Relaxed surfaces of NiVTcO7 (P-3)

Miller indices refer to the conventional cell with roughly a = 4.9 Å, c = 11.7 Å. A slab's termination, or an adsorbate's site, needn't be the most stable one. Unless it was free, the lattice is the bulk crystal's, which may come from another functional.

A (0001) slab (2 Ni, 14 O, 2 Tc and 2 V atoms), relaxed in r2SCAN+rVV10+U:
20
Lattice="4.8921 0 0 -2.4461 4.2367 0 0 0 26.045" pbc="T T F"
O 2.446 1.412 7.293
Tc 2.446 1.412 8.966
O 1.56 0.056 9.569
O 4.064 1.323 9.569
O 1.714 2.857 9.569
Ni 0 0 10.851
O 3.161 0.019 11.992
O 0.882 1.49 11.992
O 3.295 2.728 11.992
V 2.446 1.412 12.728
V 0 2.824 13.318
O -0.849 1.509 14.053
O 1.564 2.747 14.053
O -0.715 4.217 14.053
Ni 0 0 15.194
O 0.732 1.379 16.475
O -1.618 2.913 16.475
O 0.886 4.181 16.475
Tc 0 2.824 17.078
O 0 2.824 18.752

A (0001) slab (4 Ni, 28 O, 4 Tc and 4 V atoms), relaxed in r2SCAN+rVV10+U with the first 22 atoms held:
40
Lattice="4.8921 0 0 -2.4461 4.2367 0 0 0 37.7201" pbc="T T F"
V 2.446 1.412 12.726
V 0 2.824 13.319
O -0.85 1.509 14.053
O 1.564 2.746 14.053
O -0.714 4.218 14.053
Ni 0 0 15.192
O 0.722 1.381 16.473
O -1.611 2.921 16.473
O 0.889 4.171 16.473
Tc 0 2.824 17.084
O 0 2.824 18.765
O 2.446 1.412 18.955
Tc 2.446 1.412 20.636
O 1.557 0.065 21.247
O 4.057 1.316 21.247
O 1.724 2.856 21.247
Ni 0 0 22.528
O 3.16 0.019 23.667
O 0.882 1.49 23.667
O 3.296 2.728 23.667
V 2.446 1.412 24.401
V 0 2.824 24.994
O 2.446 1.412 7.293
Tc 2.446 1.412 8.966
O 1.56 0.056 9.569
O 4.064 1.323 9.569
O 1.714 2.857 9.569
Ni 0 0 10.851
O 3.161 0.019 11.992
O 0.882 1.49 11.992
O 3.295 2.728 11.992
O -0.849 1.509 25.729
O 1.564 2.747 25.729
O -0.715 4.217 25.729
Ni 0 0 26.869
O 0.732 1.379 28.15
O -1.618 2.913 28.15
O 0.886 4.181 28.15
Tc 0 2.824 28.753
O 0 2.824 30.427
